Relaxed structures from a DFT study of an N vacancy near the interface of Si4O5N2 on Si(001)

They can include metastable forms and reference structures, such as a clean host or a free molecule. Learned potentials proposed many of the starting structures, and made any amorphous part.

A periodic cell (H6N21O54Si154, charge -3), relaxed in r2SCAN:
235
Lattice="11.5491 0 0 0 11.5491 0 -0.5436 -0.5228 28.8671" pbc="T T T"
O 10.915 7.3 0.163
O 0.339 11.374 0.256
O 3.237 11.367 0.338
Si 10.235 11.398 0.451
Si 2.206 3.576 0.635
Si 9.295 3.862 0.578
O 5.132 6.066 0.596
Si 4.575 7.585 0.653
Si 4.872 11.347 0.707
Si 5.225 3.291 0.811
Si 9.444 7.478 0.961
Si 2.27 7.619 0.997
Si 1.773 11.381 1.114
Si 9.515 1.786 1.779
O 5.513 8.111 1.876
Si 5.462 5.255 2.023
Si 1.777 5.55 1.995
Si 9.516 9.593 1.954
Si 5.431 1.517 2.206
Si 1.788 1.86 2.22
Si 9.341 5.555 2.211
Si 5.487 9.71 2.31
Si 1.776 9.445 2.367
Si 7.555 1.751 3.265
Si 11.303 1.872 3.391
Si 7.365 5.636 3.414
Si 11.375 5.584 3.4
Si 7.583 9.677 3.387
Si 3.626 5.578 3.489
Si 11.302 9.468 3.509
Si 3.628 1.777 3.653
Si 3.639 9.597 3.744
Si 7.465 3.679 4.737
Si 7.475 7.636 4.71
Si 11.339 -0.085 4.78
Si 7.566 -0.042 4.819
Si 11.334 3.725 4.838
Si 11.325 7.511 4.811
Si 3.647 3.729 4.932
Si 3.663 7.535 4.869
Si 3.607 -0.07 5.056
Si 9.383 7.547 6.141
Si 5.633 -0.102 6.217
Si 9.457 -0.09 6.196
Si 1.693 3.71 6.238
Si 5.609 3.698 6.214
Si 9.382 3.726 6.161
Si 1.705 7.549 6.188
Si 5.61 7.577 6.179
Si 1.638 -0.099 6.262
Si 5.618 5.646 7.547
Si 9.401 5.647 7.542
Si 1.69 9.486 7.539
Si 5.595 9.502 7.546
Si 9.427 9.494 7.507
Si 1.697 1.803 7.61
Si 5.601 1.789 7.588
Si 9.435 1.814 7.564
Si 1.709 5.647 7.58
Si 3.656 1.767 8.92
Si 7.516 1.775 8.939
Si 3.671 5.647 8.917
Si 7.51 5.645 8.946
Si 11.33 5.646 8.937
Si 3.633 9.505 8.879
Si 7.52 9.505 8.907
Si 11.339 9.498 8.909
Si 11.34 1.795 8.96
Si 3.647 -0.155 10.289
Si -0.191 -0.144 10.317
Si 7.509 -0.148 10.321
Si -0.183 3.708 10.304
Si 3.67 3.69 10.265
Si 7.507 3.695 10.277
Si -0.187 7.601 10.282
Si 3.646 7.602 10.266
Si 7.518 7.597 10.281
Si 1.762 3.664 11.641
Si 5.585 3.693 11.629
Si 9.425 3.65 11.619
Si 9.45 7.618 11.629
Si 5.574 7.667 11.61
Si 1.751 -0.162 11.687
Si 5.553 -0.153 11.665
Si 9.443 -0.146 11.686
Si 1.738 7.569 11.655
Si 9.479 5.623 12.841
Si 5.535 5.701 12.851
Si 5.556 1.765 13.019
Si 1.754 5.597 12.965
Si 1.747 1.76 13.066
Si 9.438 1.765 13.063
Si 1.801 9.47 13.076
Si 5.61 9.53 13.115
Si 9.441 9.502 13.081
Si 7.515 5.774 14.05
Si -0.213 5.445 14.255
Si 3.694 5.681 14.321
Si -0.184 1.71 14.449
Si 7.476 1.728 14.391
Si 3.675 1.815 14.448
Si -0.152 9.424 14.403
Si 3.705 9.459 14.536
Si 7.553 9.622 14.529
Si 7.329 3.861 15.298
Si -0.118 7.37 15.533
Si 7.531 7.542 15.599
Si -0.188 -0.237 15.82
Si 3.737 -0.101 15.825
Si -0.251 3.618 15.836
Si 3.618 3.809 15.756
Si 3.736 7.476 15.892
Si 7.633 -0.023 16.06
Si 9.083 3.857 16.743
Si 5.631 4.439 16.814
Si 9.496 7.088 16.774
Si 1.685 6.878 16.935
Si 1.747 0.161 17.039
Si 5.792 6.783 16.954
H 1.716 1.657 17.09
Si 1.709 4.378 17.065
Si 5.594 -0.052 17.303
N 9.318 5.426 17.408
Si 9.688 -0.045 17.491
O 8.324 2.763 17.793
O 1.364 7.85 18.242
O 5.384 10.1 18.213
N 5.668 1.327 18.437
O 6.052 3.936 18.366
N 9.8 7.625 18.423
O 6.325 6.956 18.507
O 9.492 10.23 18.49
O 10.249 1.109 18.562
Si 6.921 2.585 18.61
O 1.992 3.691 18.55
Si 9.745 5.992 18.938
Si 1.859 -0.076 19.374
Si 9.406 8.92 19.435
O 11.181 5.432 19.455
Si 4.448 9.922 19.549
N 3.578 -0.123 19.622
O 3.431 8.653 19.555
Si 1.824 8.362 19.696
Si 4.56 1.299 19.795
Si 7.18 7.017 19.887
N 1.065 1.468 19.97
Si 1.947 3.018 20.026
N 7.822 8.632 20.026
Si 10.886 1.305 20.058
O 7.432 2.282 20.11
N 8.535 5.877 20.113
N 1.21 9.974 20.095
N 3.507 2.506 20.57
O 1.398 7.081 20.687
O 7.574 -0.338 20.825
Si 0.486 5.68 20.82
O 10.393 9.007 20.78
O 5.426 9.68 20.811
O 10.622 -0.025 20.929
O 10.175 2.48 20.929
H 6.189 6.757 20.924
O 1.364 4.274 20.977
Si 7.03 9.703 21.088
Si 7.068 1.153 21.238
Si -0.087 10.176 21.213
N 5.388 1.138 21.349
Si 9.07 5.621 21.725
N 10.802 5.835 22.032
H 2.925 0.509 22.09
Si 3.902 1.599 22.079
O 8.661 4.138 22.239
Si 9.269 2.647 22.293
O 8.003 1.635 22.463
O 8.212 6.725 22.511
O 7.309 9.233 22.616
O 0.529 10.368 22.712
O 5.69 7.221 23.147
Si 7.246 7.751 23.306
O 3.968 2.052 23.643
O 10.166 2.384 23.6
Si 11.002 6.137 23.727
H 1.305 4.696 23.767
O 10.893 7.722 24.081
Si 1.018 10.885 24.206
N 0.906 5.444 24.317
O 3.407 8.153 24.334
O 2.509 -0.026 24.35
H 7.137 4.305 24.364
O 9.682 5.521 24.453
Si 4.935 7.555 24.575
O 0.051 0.528 24.703
Si 3.573 1.064 24.928
N 7.78 7.678 24.916
Si 10.427 1.599 24.994
N 7.178 4.873 25.198
N 0.972 9.471 25.159
Si 8.401 6.088 25.303
O 4.718 6.1 25.374
Si 10.983 8.732 25.357
O 9.813 9.844 25.398
O 4.871 0.283 25.467
Si 2.363 8.529 25.545
O 9.152 0.797 25.579
Si 6.569 8.762 25.949
N 7.145 10.48 25.934
O 10.875 2.746 26.036
Si 1.396 5.583 25.971
O 2.991 1.997 26.11
Si 5.78 5.126 26.155
O 1.902 7.102 26.184
Si 8.798 10.861 26.18
O 2.528 4.514 26.405
O 3.165 9.413 26.616
Si 5.923 -0.083 26.684
O 10.957 7.909 26.741
N 5.109 3.656 26.769
N 8.897 6.172 26.931
Si 3.42 3.304 27.014
N 0.032 5.265 26.994
O 6.56 1.321 27.219
Si 4.665 9.218 27.258
Si -0.395 3.63 27.356
Si 10.475 6.516 27.427
O 7.276 8.328 27.431
O 6.328 5.938 27.455
O 9.128 10.882 27.789
Si 6.114 2.738 27.892
Si 7.62 6.821 27.895
N 5.091 10.731 28.035
O 0.767 2.847 28.148
O 4.424 7.949 28.249
O 7.473 3.437 28.427
O 9.952 3.658 28.408
H 1.205 7.347 28.51
N 3.212 2.996 28.724

A periodic cell (H6N21O54Si154, charge -1), relaxed in r2SCAN:
235
Lattice="11.5491 0 0 0 11.5491 0 -0.5436 -0.5228 28.8671" pbc="T T T"
O 10.925 7.271 0.163
O 3.271 11.281 0.241
O 0.381 11.334 0.287
Si 4.918 11.22 0.532
Si 10.286 11.395 0.483
Si 2.212 3.546 0.635
Si 9.315 3.842 0.562
O 5.157 6.015 0.555
Si 4.605 7.54 0.555
Si 5.215 3.272 0.809
Si 9.483 7.416 1.002
Si 2.303 7.588 0.966
Si 1.841 11.332 1.082
Si 9.557 1.774 1.793
O 5.579 8.076 1.754
Si 9.553 9.556 1.948
Si 5.479 5.239 2.003
Si 1.812 5.528 1.991
Si 5.473 1.421 2.089
Si 1.844 1.808 2.205
Si 9.398 5.497 2.238
Si 5.53 9.66 2.219
Si 1.826 9.407 2.349
Si 7.569 1.704 3.234
Si 11.357 1.844 3.388
Si 7.392 5.599 3.398
Si 11.428 5.552 3.416
Si 7.605 9.645 3.358
Si 3.661 5.559 3.48
Si 11.346 9.443 3.493
Si 3.703 1.711 3.603
Si 3.701 9.556 3.701
Si 7.49 3.638 4.71
Si 7.494 7.606 4.685
Si 7.58 -0.077 4.796
Si 11.389 3.69 4.84
Si 11.362 7.492 4.8
Si 11.368 11.437 4.766
Si 3.702 3.678 4.888
Si 3.702 7.51 4.852
Si 3.646 11.434 5.025
Si 9.415 3.693 6.138
Si 9.406 7.529 6.118
Si 1.753 3.674 6.221
Si 5.641 3.665 6.199
Si 1.741 7.531 6.174
Si 5.639 7.552 6.172
Si 1.674 11.427 6.236
Si 5.657 11.419 6.206
Si 9.477 11.434 6.172
Si 5.645 5.621 7.54
Si 9.416 5.623 7.522
Si 1.71 9.471 7.527
Si 5.615 9.478 7.542
Si 9.443 9.474 7.498
Si 1.729 1.773 7.6
Si 5.623 1.761 7.582
Si 9.454 1.787 7.553
Si 1.746 5.622 7.564
Si 3.679 1.75 8.918
Si 7.536 1.758 8.932
Si 11.365 1.777 8.946
Si 3.695 5.63 8.909
Si 7.531 5.627 8.937
Si 11.352 5.629 8.912
Si 3.648 9.495 8.867
Si 7.537 9.488 8.901
Si 11.356 9.483 8.895
Si -0.177 -0.161 10.306
Si 3.657 -0.169 10.285
Si 7.522 -0.16 10.314
Si -0.178 3.695 10.286
Si 3.68 3.677 10.26
Si 7.518 3.681 10.269
Si -0.177 7.584 10.265
Si 3.657 7.595 10.251
Si 7.529 7.581 10.273
Si 9.434 3.647 11.614
Si 1.764 3.662 11.638
Si 5.595 3.688 11.629
Si 9.459 7.608 11.625
Si 5.58 7.662 11.607
Si 1.758 -0.169 11.69
Si 5.564 -0.157 11.664
Si 9.453 -0.153 11.681
Si 1.743 7.561 11.654
Si 9.475 5.617 12.842
Si 5.533 5.7 12.851
Si 5.559 1.763 13.022
Si 1.749 5.592 12.97
Si 1.736 1.759 13.066
Si 9.437 1.764 13.057
Si 1.795 9.462 13.086
Si 5.611 9.525 13.114
Si 9.443 9.496 13.076
Si 7.512 5.78 14.048
Si -0.224 5.449 14.256
Si 3.692 5.681 14.318
Si 7.476 1.732 14.39
Si 3.667 1.819 14.443
Si -0.163 9.422 14.41
Si -0.196 1.713 14.453
Si 3.708 9.463 14.534
Si 7.551 9.628 14.521
Si 7.326 3.868 15.298
Si -0.146 7.368 15.548
Si 7.524 7.551 15.6
Si -0.198 -0.235 15.827
Si 3.722 -0.095 15.824
Si -0.274 3.625 15.843
Si 3.609 3.817 15.758
Si 3.729 7.479 15.889
Si 7.613 -0.01 16.067
Si 9.06 3.872 16.77
Si 5.623 4.449 16.819
Si 9.468 7.091 16.815
Si 1.671 6.896 16.943
Si 1.736 0.174 17.042
H 1.718 1.673 17.038
Si 5.781 6.805 16.972
Si 1.693 4.385 17.072
Si 5.567 -0.037 17.321
N 9.264 5.436 17.448
Si 9.666 -0.042 17.507
O 8.3 2.754 17.779
O 1.347 7.868 18.232
O 5.346 10.114 18.211
N 5.639 1.348 18.431
O 6.051 3.951 18.36
O 1.965 3.71 18.545
O 6.304 6.986 18.517
N 9.734 7.645 18.451
O 9.43 10.239 18.491
O 10.237 1.112 18.555
Si 6.902 2.587 18.619
Si 9.67 6.015 18.993
Si 1.831 -0.043 19.385
O 11.11 5.458 19.479
O 3.395 8.678 19.547
Si 9.353 8.947 19.472
N 3.548 -0.09 19.617
Si 4.41 9.948 19.559
Si 1.789 8.385 19.701
Si 4.527 1.334 19.802
Si 7.116 7.062 19.931
N 1.037 1.498 19.96
Si 1.912 3.057 20.038
Si 10.861 1.329 20.063
O 7.422 2.278 20.107
N 7.774 8.667 20.076
N 1.173 10.002 20.075
N 8.466 5.93 20.177
N 3.481 2.553 20.555
O 1.334 7.114 20.677
Si 0.424 5.713 20.842
O 10.36 9.044 20.791
O 5.379 9.719 20.821
O 7.541 -0.323 20.899
O 10.606 0.005 20.946
O 10.132 2.512 20.902
H 6.096 6.818 20.946
O 1.296 4.302 20.962
Si 6.972 9.726 21.149
Si -0.103 10.201 21.223
N 5.358 1.187 21.347
Si 7.041 1.182 21.268
Si 8.995 5.68 21.8
H 2.875 0.609 22.093
Si 3.879 1.677 22.083
N 10.741 5.911 22.057
Si 9.262 2.679 22.291
O 8.652 4.169 22.277
O 7.983 1.683 22.48
O 8.067 6.715 22.628
O 7.199 9.232 22.676
O 0.553 10.374 22.704
O 5.515 7.324 23.257
Si 7.039 7.756 23.372
O 10.207 2.384 23.557
O 3.989 2.084 23.654
H 1.63 5.386 23.689
Si 4.125 6.44 23.696
Si 10.969 6.193 23.753
O 3.071 7.795 23.991
O 10.813 7.789 24.079
Si 1.074 10.866 24.2
O 2.565 -0.039 24.345
N 0.845 5.457 24.347
H 7.102 4.314 24.373
O 9.643 5.592 24.488
O 0.102 0.515 24.691
Si 3.623 1.064 24.907
Si 10.512 1.625 24.949
N 7.622 7.722 24.994
N 7.116 4.918 25.182
N 1.02 9.444 25.154
Si 8.339 6.102 25.327
Si 2.384 8.361 25.322
O 4.976 0.317 25.397
O 4.592 6.063 25.357
Si 11.021 8.754 25.372
O 9.868 9.888 25.47
O 9.22 0.873 25.578
O 10.977 2.762 25.989
Si 1.379 5.571 25.984
N 7.268 10.532 26.015
O 3.063 1.948 26.141
Si 5.701 5.189 26.119
O 3.434 9.266 26.149
O 1.934 7.074 26.238
Si 6.92 8.82 26.156
Si 8.911 10.964 26.221
O 2.476 4.463 26.433
Si 5.966 -0.046 26.646
O 10.959 7.894 26.737
N 5.111 3.696 26.8
N 8.882 6.169 26.94
Si 3.427 3.293 27.008
N 0.019 5.253 27.004
Si 4.759 9.015 27.012
O 6.535 1.327 27.3
Si -0.381 3.613 27.337
O 6.297 6.066 27.388
Si 10.473 6.506 27.418
O 7.519 8.385 27.633
N 5.114 10.551 27.836
O 9.202 10.996 27.829
Si 6.101 2.783 27.909
Si 7.64 6.779 27.955
O 4.384 7.893 28.119
O 0.731 2.817 28.191
O 9.915 3.605 28.334
O 7.444 3.481 28.489
H 1.198 7.32 28.5
N 3.207 2.971 28.727

A periodic cell (H6N21O54Si154, net moment 1 μB), relaxed in r2SCAN:
235
Lattice="11.5491 0 0 0 11.5491 0 -0.5436 -0.5228 28.8671" pbc="T T T"
O 10.916 7.273 0.175
O 3.266 11.287 0.233
O 0.379 11.339 0.279
O 5.168 6.024 0.547
Si 4.91 11.234 0.548
Si 10.284 11.399 0.486
Si 2.202 3.551 0.646
Si 9.306 3.844 0.571
Si 4.602 7.544 0.561
Si 5.203 3.281 0.825
Si 9.476 7.42 1.02
Si 2.3 7.591 0.973
Si 1.836 11.337 1.081
O 5.592 8.092 1.735
Si 9.551 1.776 1.796
Si 5.479 5.251 2.006
Si 1.805 5.532 1.996
Si 9.547 9.565 1.954
Si 5.466 1.43 2.099
Si 1.839 1.81 2.209
Si 9.391 5.497 2.245
Si 5.529 9.669 2.226
Si 1.821 9.414 2.35
Si 7.566 1.709 3.24
Si 11.352 1.848 3.391
Si 7.387 5.603 3.406
Si 11.423 5.556 3.422
Si 7.601 9.653 3.366
Si 3.658 5.564 3.481
Si 11.343 9.446 3.496
Si 3.695 1.716 3.611
Si 3.697 9.557 3.702
Si 7.486 3.642 4.717
Si 7.491 7.611 4.69
Si 7.577 -0.071 4.804
Si 11.385 3.693 4.844
Si 11.359 7.497 4.804
Si 11.365 11.44 4.768
Si 3.7 3.684 4.891
Si 3.7 7.513 4.855
Si 3.644 11.435 5.028
Si 9.413 3.697 6.142
Si 9.404 7.533 6.122
Si 9.475 -0.11 6.176
Si 1.751 3.679 6.223
Si 5.638 3.669 6.204
Si 1.739 7.535 6.176
Si 5.637 7.555 6.175
Si 1.672 11.43 6.238
Si 5.654 11.423 6.211
Si 5.644 5.625 7.543
Si 9.415 5.627 7.525
Si 1.709 9.475 7.529
Si 5.614 9.481 7.545
Si 9.442 9.478 7.501
Si 1.728 1.777 7.6
Si 5.621 1.765 7.585
Si 9.453 1.792 7.556
Si 1.745 5.626 7.566
Si 3.678 1.754 8.919
Si 7.535 1.761 8.934
Si 11.365 1.781 8.947
Si 3.695 5.634 8.911
Si 7.531 5.631 8.94
Si 11.352 5.633 8.914
Si 3.647 9.498 8.869
Si 7.536 9.492 8.904
Si 11.356 9.487 8.897
Si -0.176 -0.158 10.307
Si 3.658 -0.165 10.285
Si 7.522 -0.156 10.316
Si -0.176 3.698 10.287
Si 3.681 3.68 10.261
Si 7.519 3.684 10.271
Si -0.176 7.588 10.267
Si 3.658 7.598 10.252
Si 7.529 7.584 10.275
Si 9.436 3.649 11.614
Si 1.766 3.665 11.637
Si 5.596 3.691 11.63
Si 9.461 7.611 11.626
Si 5.581 7.664 11.609
Si 1.76 -0.166 11.689
Si 5.565 -0.154 11.664
Si 9.454 -0.149 11.681
Si 1.744 7.564 11.655
Si 9.478 5.619 12.842
Si 5.535 5.702 12.852
Si 5.561 1.766 13.022
Si 1.752 5.595 12.969
Si 1.74 1.762 13.065
Si 9.44 1.767 13.057
Si 1.798 9.467 13.084
Si 5.613 9.529 13.113
Si 9.446 9.5 13.075
Si 7.515 5.781 14.047
Si -0.22 5.451 14.257
Si 3.692 5.682 14.318
Si 7.479 1.735 14.389
Si 3.67 1.822 14.443
Si -0.159 9.427 14.408
Si -0.191 1.716 14.45
Si 3.71 9.467 14.532
Si 7.555 9.63 14.519
Si 7.33 3.869 15.299
Si -0.138 7.373 15.544
Si 7.529 7.554 15.598
Si -0.194 -0.231 15.825
Si 3.729 -0.092 15.824
Si -0.268 3.625 15.842
Si 3.612 3.818 15.76
Si 3.731 7.483 15.886
Si 7.619 -0.008 16.065
Si 9.067 3.873 16.766
Si 5.625 4.452 16.817
Si 9.477 7.095 16.805
Si 1.676 6.895 16.941
Si 1.74 0.18 17.038
Si 5.782 6.808 16.961
H 1.725 1.679 17.051
Si 1.697 4.386 17.072
Si 5.575 -0.033 17.317
N 9.278 5.438 17.443
Si 9.672 -0.038 17.501
O 8.308 2.762 17.789
O 1.352 7.856 18.244
O 5.355 10.12 18.218
N 5.65 1.351 18.438
O 6.051 3.958 18.364
N 9.748 7.646 18.448
O 6.303 6.992 18.513
O 9.446 10.245 18.495
O 10.24 1.115 18.558
Si 6.908 2.598 18.619
O 1.966 3.728 18.56
Si 9.688 6.016 18.981
Si 1.836 -0.041 19.377
O 11.125 5.459 19.485
Si 9.369 8.949 19.462
N 3.553 -0.088 19.624
O 3.402 8.679 19.564
Si 4.415 9.952 19.558
Si 1.795 8.387 19.701
Si 4.537 1.334 19.799
Si 7.131 7.065 19.909
N 1.042 1.501 19.966
Si 1.916 3.056 20.039
Si 10.865 1.332 20.06
O 7.418 2.3 20.118
N 7.787 8.669 20.071
N 1.179 10.004 20.078
N 8.478 5.931 20.166
N 3.484 2.549 20.568
O 1.352 7.115 20.698
Si 0.438 5.716 20.843
O 10.365 9.043 20.796
O 5.387 9.717 20.825
O 7.551 -0.311 20.88
O 10.139 2.517 20.906
H 6.122 6.815 20.934
O 10.612 0.012 20.954
O 1.317 4.306 20.99
Si 6.984 9.739 21.123
Si -0.101 10.205 21.217
Si 7.046 1.189 21.263
N 5.363 1.179 21.353
Si 9.002 5.672 21.779
H 2.886 0.574 22.096
Si 3.878 1.651 22.077
N 10.745 5.894 22.058
Si 9.259 2.681 22.284
O 8.64 4.171 22.273
O 7.989 1.679 22.482
O 8.091 6.728 22.612
O 7.212 9.255 22.665
O 0.55 10.368 22.709
O 5.563 7.333 23.229
Si 7.115 7.789 23.354
O 3.961 2.095 23.646
O 10.203 2.414 23.563
Si 10.964 6.181 23.745
H 1.152 4.632 23.803
Si 4.232 6.659 23.86
O 3.094 7.834 24.013
O 10.869 7.762 24.115
Si 1.061 10.887 24.191
O 2.56 -0.04 24.349
N 0.851 5.444 24.329
H 7.179 4.232 24.437
O 9.622 5.598 24.471
O 0.097 0.538 24.682
Si 3.617 1.067 24.905
Si 10.504 1.643 24.951
N 7.619 7.73 24.99
N 7.107 4.934 25.158
N 1.008 9.468 25.162
O 4.584 6.016 25.337
Si 8.34 6.109 25.331
O 4.97 0.323 25.393
Si 2.345 8.4 25.355
Si 11.013 8.76 25.392
O 9.856 9.888 25.455
O 9.22 0.882 25.581
O 10.982 2.786 25.981
Si 1.364 5.553 25.979
N 7.264 10.541 26.01
O 3.054 1.95 26.139
Si 5.728 5.15 26.137
O 3.436 9.263 26.149
O 1.895 7.072 26.184
Si 6.919 8.835 26.161
Si 8.909 10.972 26.224
O 2.482 4.46 26.393
Si 5.959 -0.038 26.647
N 5.106 3.689 26.8
O 10.954 7.91 26.761
N 8.883 6.178 26.94
Si 3.415 3.287 27.019
N 0.024 5.259 27.025
Si 4.758 9.03 27.036
O 6.529 1.333 27.298
Si -0.388 3.616 27.35
O 6.292 6.091 27.353
Si 10.473 6.513 27.436
O 7.518 8.389 27.628
N 5.109 10.559 27.84
O 9.202 10.991 27.824
Si 6.094 2.777 27.933
Si 7.64 6.785 27.963
O 4.369 7.879 28.1
O 0.732 2.82 28.188
O 9.901 3.604 28.33
O 7.438 3.492 28.483
H 1.207 7.316 28.499
N 3.199 2.985 28.728

A periodic cell (H6N21O54Si154, charge +1), relaxed in r2SCAN:
235
Lattice="11.5491 0 0 0 11.5491 0 -0.5436 -0.5228 28.8671" pbc="T T T"
O 10.936 7.351 0.15
O 3.417 10.974 0.328
O 0.386 11.28 0.266
O 5.052 6.118 0.547
Si 10.273 11.375 0.472
Si 2.217 3.564 0.59
Si 9.324 3.856 0.554
Si 4.494 7.63 0.648
Si 5.242 3.375 0.769
Si 5.263 11.405 0.883
Si 9.488 7.479 0.986
Si 2.215 7.569 1.061
Si 1.809 11.239 1.12
O 5.617 8.167 1.703
Si 9.602 1.788 1.773
Si 5.458 5.326 1.98
Si 1.771 5.488 2.02
Si 9.571 9.576 1.989
Si 1.898 1.784 2.135
Si 5.528 1.676 2.245
Si 9.354 5.537 2.205
Si 1.8 9.381 2.446
Si 5.637 9.656 2.395
Si 7.665 1.754 3.297
Si 11.405 1.823 3.362
Si 11.38 5.544 3.414
Si 7.378 5.64 3.399
Si 3.645 5.567 3.482
Si 7.691 9.63 3.479
Si 11.327 9.449 3.565
Si 3.673 1.743 3.653
Si 3.714 9.557 3.751
Si 7.517 3.688 4.737
Si 7.608 -0.045 4.844
Si 11.397 3.678 4.828
Si 11.357 7.472 4.825
Si 7.522 7.59 4.754
Si 11.38 11.454 4.795
Si 3.695 3.711 4.92
Si 3.705 7.5 4.881
Si 3.666 11.448 5.054
Si 5.675 -0.113 6.234
Si 9.5 -0.092 6.214
Si 1.744 3.693 6.237
Si 5.653 3.675 6.209
Si 9.44 3.701 6.156
Si 1.74 7.531 6.192
Si 9.428 7.516 6.17
Si 5.645 7.554 6.2
Si 1.686 -0.111 6.257
Si 1.717 9.476 7.537
Si 9.457 9.481 7.518
Si 1.736 1.789 7.612
Si 5.634 1.778 7.6
Si 9.463 1.806 7.583
Si 1.75 5.63 7.588
Si 5.655 5.622 7.559
Si 9.443 5.615 7.559
Si 5.624 9.485 7.558
Si 3.687 1.76 8.925
Si 3.705 5.632 8.921
Si 11.368 5.633 8.944
Si 3.654 9.499 8.874
Si 7.547 9.492 8.913
Si 11.368 9.49 8.91
Si 7.543 1.765 8.951
Si 11.377 1.787 8.963
Si 7.544 5.623 8.952
Si -0.168 -0.155 10.315
Si 3.663 -0.164 10.285
Si 7.529 -0.157 10.323
Si -0.163 3.697 10.306
Si 3.69 3.68 10.268
Si 7.526 3.683 10.287
Si -0.166 7.593 10.28
Si 3.667 7.598 10.255
Si 7.539 7.581 10.279
Si 9.443 3.647 11.623
Si 1.78 3.661 11.645
Si 5.601 3.688 11.637
Si 9.468 7.61 11.631
Si 5.589 7.662 11.609
Si 1.769 -0.167 11.69
Si 5.568 -0.158 11.664
Si 9.461 -0.151 11.684
Si 1.755 7.564 11.658
Si 9.484 5.618 12.845
Si 5.537 5.7 12.851
Si 5.563 1.759 13.02
Si 1.759 5.591 12.966
Si 1.751 1.757 13.064
Si 9.445 1.763 13.059
Si 1.807 9.466 13.081
Si 5.618 9.525 13.112
Si 9.451 9.498 13.076
Si 7.516 5.78 14.042
Si -0.211 5.44 14.25
Si 3.694 5.677 14.313
Si -0.181 1.711 14.441
Si 7.48 1.725 14.382
Si 3.675 1.812 14.443
Si -0.15 9.422 14.399
Si 3.714 9.461 14.529
Si 7.557 9.628 14.516
Si 7.323 3.862 15.281
Si -0.126 7.366 15.527
Si 7.524 7.552 15.592
Si 3.607 3.809 15.748
Si -0.186 -0.234 15.807
Si 3.732 -0.102 15.821
Si -0.266 3.614 15.836
Si 3.728 7.477 15.878
Si 7.618 -0.013 16.058
Si 9.062 3.857 16.742
Si 5.618 4.446 16.797
Si 9.483 7.081 16.768
Si 5.773 6.798 16.948
Si 1.679 6.881 16.934
Si 1.742 0.173 17.029
H 1.73 1.672 17.042
Si 1.698 4.373 17.069
Si 5.576 -0.047 17.315
N 9.281 5.426 17.406
Si 9.676 -0.033 17.47
O 8.293 2.758 17.769
O 1.359 7.844 18.236
O 5.356 10.107 18.217
O 6.034 3.954 18.343
N 5.642 1.343 18.426
N 9.769 7.629 18.407
O 9.473 10.236 18.45
O 10.235 1.139 18.512
O 6.265 6.96 18.511
Si 6.894 2.599 18.601
O 1.974 3.705 18.552
Si 9.694 6.003 18.941
Si 1.833 -0.057 19.366
Si 9.375 8.934 19.405
O 11.125 5.434 19.454
N 3.549 -0.108 19.618
O 3.402 8.665 19.574
Si 4.419 9.934 19.56
Si 1.793 8.373 19.695
Si 4.53 1.316 19.787
Si 7.128 7.053 19.882
Si 10.851 1.333 20.022
N 1.032 1.485 19.956
Si 1.916 3.034 20.032
N 7.786 8.658 19.992
O 7.402 2.319 20.103
N 8.479 5.915 20.12
N 1.171 9.989 20.064
N 3.478 2.52 20.572
O 1.343 7.099 20.687
O 7.551 -0.307 20.778
Si 0.437 5.694 20.811
O 10.35 9.019 20.754
O 5.406 9.697 20.82
O 10.554 -0.01 20.857
O 10.143 2.5 20.911
H 6.147 6.832 20.946
O 1.324 4.294 20.975
Si 7.015 9.74 21.052
Si 7.041 1.175 21.218
Si -0.143 10.206 21.157
N 5.363 1.148 21.336
Si 9.009 5.628 21.722
N 10.744 5.852 22.028
H 2.901 0.519 22.093
Si 3.882 1.605 22.068
O 8.615 4.147 22.238
Si 9.233 2.658 22.27
O 7.977 1.636 22.45
O 8.109 6.676 22.57
O 7.353 9.272 22.583
O 0.46 10.447 22.654
Si 7.252 7.821 23.302
O 5.653 7.477 23.396
O 3.972 2.035 23.646
O 10.116 2.414 23.595
H 1.439 4.995 23.677
Si 10.953 6.177 23.707
O 10.729 7.764 24.021
Si 0.93 10.933 24.144
O 2.423 0.003 24.342
N 0.886 5.554 24.314
H 7.066 4.404 24.378
O 9.674 5.535 24.496
O 3.461 8.36 24.539
O -0.033 0.544 24.718
Si 4.923 7.698 24.845
Si 3.523 1.058 24.902
N 7.83 7.755 24.923
Si 10.371 1.646 24.988
N 0.854 9.477 25.039
N 7.128 4.971 25.213
Si 8.399 6.115 25.319
Si 10.876 8.762 25.29
O 9.729 9.894 25.403
O 4.776 0.193 25.474
O 9.088 0.865 25.62
O 4.707 6.227 25.555
Si 2.221 8.617 25.555
O 10.83 2.788 26.034
Si 1.388 5.645 25.963
Si 6.811 8.743 25.964
N 7.121 10.472 26.019
O 2.993 2.008 26.103
Si 5.77 5.175 26.228
O 1.895 7.175 26.225
Si 8.783 10.933 26.221
O 2.525 4.562 26.379
O 2.778 9.7 26.642
Si 5.846 -0.097 26.665
N 5.109 3.674 26.748
O 10.921 7.943 26.684
Si 3.411 3.334 26.972
N 0.026 5.311 26.98
N 8.867 6.242 26.952
O 6.47 1.285 27.231
Si -0.394 3.672 27.335
Si 10.469 6.562 27.411
O 7.13 8.321 27.515
O 6.335 5.891 27.579
O 9.14 10.895 27.822
Si 6.117 2.749 27.86
Si 3.681 9.638 27.914
Si 7.602 6.82 27.968
N 5.013 10.71 28.024
O 0.772 2.866 28.112
O 4.07 8.105 28.22
O 7.525 3.357 28.371
O 9.991 3.733 28.434
H 1.201 7.355 28.564
N 3.222 3.015 28.693
